Relaxed surfaces of Cu3Sb (Cmcm)

Miller indices refer to the conventional cell with roughly a = 3.9 Å, b = 15.4 Å, c = 3.9 Å. A slab's termination, or an adsorbate's site, needn't be the most stable one. Unless it was free, the lattice is the bulk crystal's, which may come from another functional.

A (010) slab (12 Cu and 4 Sb atoms), relaxed in r2SCAN:
16
Lattice="3.9594 0 0 0 3.9522 0 0 0 27.1116" pbc="T T F"
Sb 0.99 0 7.108
Cu 2.97 1.976 7.524
Cu 2.97 0 8.971
Cu 0.99 1.976 8.996
Cu 0.99 0 10.505
Cu 2.97 1.976 10.519
Cu 0.99 1.976 12.066
Sb 2.97 0 12.338
Sb 0.99 1.976 14.773
Cu 2.97 0 15.046
Cu 0.99 0 16.593
Cu 2.97 1.976 16.607
Cu 2.97 0 18.115
Cu 0.99 1.976 18.14
Cu 0.99 0 19.587
Sb 2.97 1.976 20.004

A (172) slab (48 Cu and 16 Sb atoms), relaxed in r2SCAN:
64
Lattice="8.8406 0 0 3.5272 9.8224 0 0 0 25.0734" pbc="T T F"
Sb 6.728 3.688 7.435
Cu 5.902 6.101 7.631
Sb 9.573 9.683 7.56
Cu 7.742 7.836 7.753
Cu 8.407 5.534 8.079
Cu 10.115 7.235 8.36
Cu 9.16 3.273 8.576
Cu 2.028 4.963 8.661
Cu 11.796 8.999 8.671
Sb 2.953 2.596 8.756
Cu 3.746 6.585 8.915
Sb 5.481 8.459 8.855
Cu 3.956 0.217 9.06
Cu 5.707 1.966 9.342
Cu 4.867 4.385 9.304
Cu 6.68 6.123 9.853
Sb 8.381 1.289 10.148
Cu 7.304 3.743 10.079
Cu 8.434 7.888 10.089
Cu 9.178 5.494 10.413
Cu 2.247 0.918 10.874
Cu 1.339 3.257 10.88
Cu 3.083 5.012 10.947
Sb 10.992 7.548 10.883
Cu 4.796 6.866 11.18
Cu 4.002 2.71 11.291
Sb 4.89 0.169 11.595
Cu 5.679 4.535 11.77
Cu 6.502 2.202 11.899
Sb 7.47 6.471 12.3
Cu 8.291 3.947 12.394
Cu 11.031 9.786 12.373
Cu 9.377 1.635 12.679
Cu 10.164 5.618 12.7
Sb 4.885 8.934 12.773
Cu 2.325 3.38 13.174
Cu 3.149 1.047 13.304
Sb 3.938 5.413 13.479
Cu 4.826 2.873 13.783
Cu 7.559 8.538 13.893
Cu 5.744 0.57 14.127
Cu 7.489 2.325 14.194
Cu 6.581 4.664 14.199
Sb 10.204 7.857 14.19
Cu 8.49 0.088 14.661
Sb 9.287 4.294 14.926
Cu 1.524 1.839 14.994
Cu 3.921 7.516 14.984
Cu 5.675 9.282 15.22
Cu 3.12 3.616 15.732
Cu 3.96 1.197 15.769
Cu 4.872 5.365 16.014
Sb 6.874 6.946 16.218
Cu 8.609 8.82 16.158
Sb 5.875 2.986 16.317
Cu 6.8 0.619 16.412
Cu 9.399 6.405 16.403
Cu 8.508 2.309 16.498
Cu 11.081 8.17 16.713
Cu 0.42 0.049 16.994
Cu 4.613 7.568 17.321
Cu 6.453 9.304 17.442
Sb 2.782 5.721 17.513
Sb 2.1 1.894 17.638

A (221) slab (42 Cu and 14 Sb atoms), relaxed in r2SCAN:
56
Lattice="7.8742 0 0 -0.9918 8.7945 0 0 0 26.1438" pbc="T T F"
Sb 5.323 8.627 7.523
Cu 0.001 1.831 7.612
Sb 2.583 2.237 7.736
Cu 0.548 6.23 7.933
Cu 7.201 4.197 8.354
Cu 5.649 2.294 8.593
Cu 0.3 8.742 8.589
Cu 4.065 0.435 8.784
Cu 2.209 4.585 8.843
Cu 6.488 6.918 9.107
Sb 4.879 4.856 9.305
Cu 0.791 2.764 9.649
Sb 2.05 7.091 9.762
Cu 7.188 0.771 9.965
Cu 4.558 7.74 10.308
Cu 0.193 5.301 10.368
Cu 2.303 1.106 10.556
Cu 6.559 3.315 10.775
Cu -0.222 7.925 11.116
Sb 4.818 1.431 11.252
Cu 6.049 6.074 11.571
Sb 2.06 3.778 11.652
Cu 0.313 1.782 12.004
Cu 4.626 4.109 12.027
Cu 1.302 6.37 12.315
Cu 5.63 8.645 12.451
Cu -0.306 4.437 12.786
Sb 3.855 6.696 12.919
Sb 2.036 0.197 13.225
Cu 6.196 2.457 13.358
Cu -0.732 7.043 13.692
Cu 4.588 0.523 13.829
Cu 1.265 2.785 14.117
Cu 5.578 5.111 14.139
Sb 3.831 3.115 14.492
Cu 7.716 0.82 14.573
Sb 1.072 5.463 14.892
Cu 5.121 7.763 15.028
Cu 7.206 3.578 15.369
Cu 3.587 5.788 15.588
Cu 5.698 1.593 15.776
Cu 0.341 7.948 15.835
Cu 6.577 6.123 16.179
Sb 2.848 8.597 16.382
Cu 5.099 4.13 16.494
Sb 1.012 2.037 16.839
Cu 6.285 8.77 17.037
Cu 3.681 2.309 17.301
Cu 1.825 6.459 17.36
Cu 0.242 4.6 17.55
Cu 4.598 6.946 17.555
Cu 6.564 2.696 17.789
Cu 5.342 0.664 18.211
Sb 3.308 4.656 18.408
Cu 5.889 5.062 18.531
Sb -0.425 7.061 18.621

A (112) slab (42 Cu and 14 Sb atoms), relaxed in r2SCAN:
56
Lattice="7.8742 0 0 -1.9837 8.6152 0 0 0 26.4127" pbc="T T F"
Sb 5.659 3.283 7.298
Cu -0.429 6.431 7.446
Sb 2.466 0.161 7.903
Cu 5.792 8.106 8.093
Cu -0.019 4.192 8.278
Cu 5.903 0.958 8.477
Cu 0.488 1.759 8.833
Cu 3.809 2.22 8.902
Cu 5.834 5.429 8.883
Cu 1.325 6.286 9.082
Sb 3.808 6.971 9.26
Cu 6.396 2.929 9.843
Sb 1.92 3.789 9.842
Cu -0.716 7.37 9.942
Cu 4.4 4.21 10.419
Cu 7.194 0.315 10.562
Cu 2.143 0.952 10.58
Cu -0.34 4.963 10.778
Sb 4.752 1.485 11.292
Cu 5.492 6.263 11.359
Cu 0.275 2.413 11.515
Sb 1.045 7.041 11.805
Cu 3.596 7.659 11.991
Cu 6.066 3.641 12.292
Cu -1.199 8.287 12.438
Cu 1.347 4.401 12.543
Sb 3.876 4.986 13.025
Cu 6.681 1.082 13.12
Cu -0.791 5.714 13.293
Sb 2.015 1.81 13.388
Cu 4.544 2.394 13.87
Cu 5.106 7.124 13.974
Cu -0.175 3.154 14.121
Cu 0.311 7.751 14.421
Sb 2.862 8.37 14.608
Cu 5.616 4.382 14.898
Cu 0.398 0.533 15.054
Sb 1.139 5.311 15.121
Cu 6.23 1.833 15.634
Cu 3.748 5.843 15.832
Cu -1.303 6.48 15.851
Cu 1.49 2.586 15.994
Cu 4.623 8.04 16.471
Sb 3.971 3.007 16.57
Cu -0.505 3.866 16.57
Sb 0.099 8.44 17.153
Cu 4.566 0.51 17.331
Cu 0.056 1.367 17.529
Cu 2.082 4.576 17.511
Cu 5.402 5.037 17.579
Cu -0.012 5.838 17.936
Cu 5.91 2.603 18.135
Cu 5.989 7.304 18.32
Sb 3.425 6.635 18.51
Cu 6.319 0.365 18.967
Sb 0.232 3.512 19.115

A (201) slab (42 Cu and 14 Sb atoms), relaxed in r2SCAN:
56
Lattice="8.8503 0 0 -4.4251 7.6222 0 0 0 25.7728" pbc="T T F"
Sb -2.611 5.54 6.874
Cu 1.897 0.474 7.286
Cu 1.808 7.123 7.506
Sb 0.013 2.129 7.595
Cu -0.151 5.688 7.938
Cu 4.25 6.937 8.08
Cu 4.159 0.568 8.212
Cu -1.716 3.802 8.635
Sb 2.449 4.998 8.713
Cu 2.456 2.344 8.843
Cu 7.114 1.007 9.115
Cu -2.027 6.724 9.153
Cu 5.068 5.09 9.523
Sb 5.057 2.468 9.684
Cu 0.757 0.833 9.891
Cu 0.972 6.908 9.937
Cu 3.354 0.686 10.745
Cu -0.839 2.577 10.721
Cu 3.51 6.77 10.658
Sb -0.827 5.173 10.829
Cu 1.788 5.245 11.542
Cu -2.895 6.714 11.514
Cu 6.344 0.867 11.605
Sb 1.741 2.625 11.588
Cu -0.075 0.832 12.424
Cu 4.411 2.194 12.403
Sb 4.387 4.864 12.38
Cu 0.146 6.999 12.537
Cu 2.489 0.623 13.235
Cu 2.709 6.79 13.349
Sb 7.098 2.758 13.392
Cu -1.776 5.428 13.37
Cu 0.847 2.377 14.231
Sb 0.893 4.997 14.185
Cu -3.71 6.755 14.168
Cu 5.53 0.908 14.259
Sb 3.462 2.449 14.944
Cu -0.719 6.936 15.028
Cu 7.974 0.852 15.114
Cu 3.473 5.046 15.052
Cu 1.663 0.714 15.836
Cu 1.878 6.789 15.882
Sb -2.422 5.154 16.089
Cu 6.417 2.532 16.25
Cu 4.661 0.898 16.62
Cu 4.371 6.615 16.658
Cu 0.179 5.278 16.93
Sb 0.185 2.624 17.06
Cu 4.35 3.82 17.138
Cu -1.524 7.054 17.561
Cu 7.235 0.685 17.693
Cu 2.785 1.934 17.834
Sb 2.622 5.493 18.178
Cu 0.826 0.499 18.267
Cu 0.738 7.148 18.486
Sb 5.245 2.082 18.899

A (201) slab (60 Cu and 20 Sb atoms), relaxed in r2SCAN:
80
Lattice="8.8503 0 0 -4.4251 7.6222 0 0 0 31.0772" pbc="T T F"
Sb -2.586 5.53 6.873
Cu 1.916 0.458 7.32
Sb 0.008 2.092 7.536
Cu 1.818 7.101 7.474
Cu -0.133 5.675 7.922
Cu 4.253 6.93 8.054
Cu 4.186 0.565 8.218
Cu -1.69 3.781 8.629
Sb 2.465 4.977 8.677
Cu 2.456 2.334 8.852
Cu 7.105 0.995 9.079
Cu -1.987 6.7 9.173
Cu 5.072 5.094 9.491
Sb 5.064 2.479 9.673
Cu 0.763 0.816 9.869
Cu 0.97 6.864 9.923
Cu 3.507 6.754 10.632
Cu -0.843 2.536 10.703
Cu 3.383 0.693 10.751
Sb -0.82 5.125 10.84
Cu 1.787 5.216 11.534
Cu -2.868 6.735 11.529
Cu 6.298 0.842 11.565
Sb 1.748 2.597 11.611
Cu -0.107 0.807 12.378
Cu 4.424 2.22 12.407
Sb 4.358 4.907 12.418
Cu 0.127 6.95 12.53
Cu 2.589 0.667 13.309
Cu -1.774 5.413 13.345
Cu 2.641 6.797 13.324
Sb 7.043 2.708 13.359
Cu 0.85 2.304 14.175
Cu -3.679 6.853 14.151
Cu 5.39 0.831 14.286
Sb 0.861 4.993 14.252
Cu 7.902 0.798 15.076
Sb 3.512 2.51 15.111
Cu 3.511 5.176 15.059
Cu -0.829 6.891 15.136
Cu 1.686 0.731 15.941
Cu 6.196 2.447 16.018
Sb -2.656 5.113 15.966
Cu 1.805 6.824 16.001
Sb -0.005 2.63 16.825
Cu 4.317 6.791 16.791
Cu 4.536 0.769 16.926
Cu 0.007 5.319 16.903
Cu 2.631 2.209 17.733
Sb 2.664 4.915 17.718
Cu 7.066 0.825 17.754
Cu -1.732 6.955 17.768
Cu 0.729 0.672 18.548
Sb 5.349 2.715 18.659
Cu 5.283 5.402 18.671
Cu 0.963 6.815 18.699
Cu 3.725 0.887 19.549
Cu -0.93 2.406 19.544
Sb -0.891 5.026 19.466
Cu 3.409 6.78 19.512
Sb 1.676 2.497 20.237
Cu -2.526 6.929 20.326
Cu 6.2 0.869 20.445
Cu 1.699 5.086 20.375
Cu -0.114 0.758 21.155
Cu 0.094 6.807 21.208
Sb 4.643 5.143 21.404
Cu 4.635 2.528 21.586
Cu 2.844 0.923 21.905
Cu 2.602 6.628 21.998
Cu -1.599 5.289 22.225
Sb 7.242 2.645 22.4
Cu 2.547 3.842 22.448
Cu -3.33 7.057 22.859
Cu 5.454 0.692 23.023
Cu 0.99 1.947 23.155
Sb 0.848 5.53 23.541
Cu 7.889 0.522 23.603
Cu -1.06 7.164 23.757
Sb 3.442 2.092 24.204

A (131) slab (30 Cu and 10 Sb atoms), relaxed in r2SCAN:
40
Lattice="5.5944 0 0 -1.4062 8.7007 0 0 0 25.5078" pbc="T T F"
Sb -0.714 6.501 7.181
Cu 2.109 6.435 7.355
Cu 0.721 4.426 7.801
Cu 3.463 4.377 7.796
Cu 2.009 2.37 8.119
Cu 4.966 2.391 8.127
Sb 3.493 0.242 8.161
Cu 0.706 0.185 8.408
Cu -0.71 5.29 9.674
Sb 2.099 5.493 9.872
Cu 3.492 3.155 10.045
Cu 0.695 3.167 10.059
Cu 4.909 1.067 10.322
Cu 2.083 1.09 10.357
Sb -0.71 7.598 10.984
Cu 2.091 7.887 11.063
Cu 2.102 3.713 12.057
Sb 4.885 3.971 12.164
Cu 3.509 1.63 12.339
Cu 0.68 1.665 12.366
Cu 0.706 8.385 13.142
Cu 3.471 8.42 13.168
Sb 2.095 6.079 13.344
Cu -0.716 6.337 13.45
Cu 4.89 2.163 14.445
Sb 2.096 2.452 14.524
Cu 0.709 0.259 15.151
Cu 3.478 0.282 15.186
Cu 0.691 6.882 15.449
Cu 3.489 6.894 15.463
Sb -0.713 4.556 15.636
Cu 2.096 4.759 15.833
Cu 2.087 1.163 17.1
Sb 4.893 1.107 17.347
Cu -0.623 7.68 17.388
Cu 2.014 7.659 17.381
Cu 0.665 5.624 17.707
Cu 3.518 5.673 17.712
Cu 4.871 3.614 18.153
Sb 2.1 3.548 18.327

A (281) slab (54 Cu and 18 Sb atoms), relaxed in r2SCAN:
72
Lattice="8.8503 0 0 -0.8953 10.398 0 0 0 26.0123" pbc="T T F"
Sb 3.859 9.608 7.496
Cu 2.946 1.094 7.697
Sb 4.559 5.859 7.76
Cu 3.663 3.449 7.852
Cu 5.332 1.707 8.104
Cu 6.178 3.994 8.485
Cu 6.104 10.357 8.493
Cu 7.845 2.31 8.661
Sb 0.677 0.422 8.83
Cu 7.04 6.218 8.765
Sb 0.738 6.943 8.851
Cu -0.029 4.486 9.072
Cu 1.854 9.309 9.079
Cu 1.749 2.791 9.231
Cu 2.552 5.18 9.477
Cu 3.497 7.523 9.663
Cu 3.643 1.213 9.969
Sb 6.158 8.373 10.133
Cu 4.352 3.586 10.154
Cu 5.218 5.878 10.404
Sb 6.209 1.71 10.632
Cu 7.086 4.26 10.797
Cu -0.004 8.975 10.829
Cu 0.004 2.424 10.949
Cu 8.006 6.591 11.007
Cu 0.857 4.78 11.383
Cu 1.665 7.124 11.464
Sb 2.72 9.563 11.584
Sb 2.548 2.8 11.887
Cu 3.37 5.364 11.917
Cu 4.448 7.644 12.138
Cu 5.332 10 12.246
Cu 5.276 3.673 12.423
Sb -0.001 0.408 12.716
Cu 6.256 5.956 12.722
Cu 7.103 8.29 12.675
Sb 7.969 3.977 13.296
Cu -0.031 6.493 13.337
Cu 0.816 8.827 13.291
Cu 2.692 0.712 13.59
Cu 1.74 4.783 13.766
Cu 2.624 7.139 13.875
Sb 5.42 1.585 14.125
Cu 3.703 9.419 14.095
Sb 4.353 5.22 14.429
Cu 5.408 7.659 14.549
Cu 6.215 10.003 14.63
Cu 7.917 8.192 15.006
Cu 7.964 1.961 15.063
Cu 0.882 0.124 15.215
Cu 7.077 5.808 15.183
Sb 1.759 2.675 15.381
Cu 1.854 8.905 15.608
Cu 3.615 0.799 15.859
Sb 0.914 6.41 15.879
Cu 4.325 3.172 16.044
Cu 3.575 7.26 16.35
Cu 4.521 9.603 16.535
Cu 6.219 1.594 16.781
Cu 5.218 5.474 16.933
Cu 7.102 10.297 16.94
Sb 7.29 3.962 17.182
Sb 6.334 7.84 17.162
Cu 0.033 8.565 17.247
Cu 0.123 2.075 17.351
Cu 1.79 0.391 17.527
Cu 0.968 4.426 17.519
Cu 2.636 2.678 17.908
Cu 4.305 0.936 18.161
Cu 5.022 3.291 18.316
Sb 2.513 8.924 18.253
Sb 3.214 5.175 18.516

A (111) slab (24 Cu and 8 Sb atoms), relaxed in r2SCAN:
32
Lattice="5.5944 0 0 1.396 7.7495 0 0 0 24.1939" pbc="T T F"
Cu 3.551 7.651 7.471
Cu 6.226 7.708 7.48
Sb 4.905 2.936 7.633
Cu 2.086 2.885 7.786
Sb 2.073 5.572 7.972
Cu 4.913 5.685 8.224
Cu 0.733 1.195 8.981
Cu 3.454 1.224 8.988
Cu 3.506 7.075 9.92
Cu 6.279 7.127 9.941
Cu 4.897 2.511 10.472
Sb 2.089 2.744 10.625
Cu 2.087 5.332 10.83
Sb 4.886 5.063 10.909
Cu 0.711 0.65 11.582
Cu 3.49 0.679 11.595
Cu 3.487 6.595 12.612
Cu 6.303 6.566 12.599
Sb 4.906 2.182 13.285
Cu 2.111 1.913 13.364
Sb 2.109 4.501 13.568
Cu 4.895 4.734 13.722
Cu 3.513 0.117 14.253
Cu 0.693 0.17 14.274
Cu 3.465 6.049 15.213
Cu 6.339 6.021 15.206
Cu 4.88 1.56 15.97
Sb 2.125 1.672 16.222
Cu 2.113 4.359 16.408
Sb 4.888 4.309 16.56
Cu 2.044 7.343 16.723
Cu 4.963 7.286 16.714
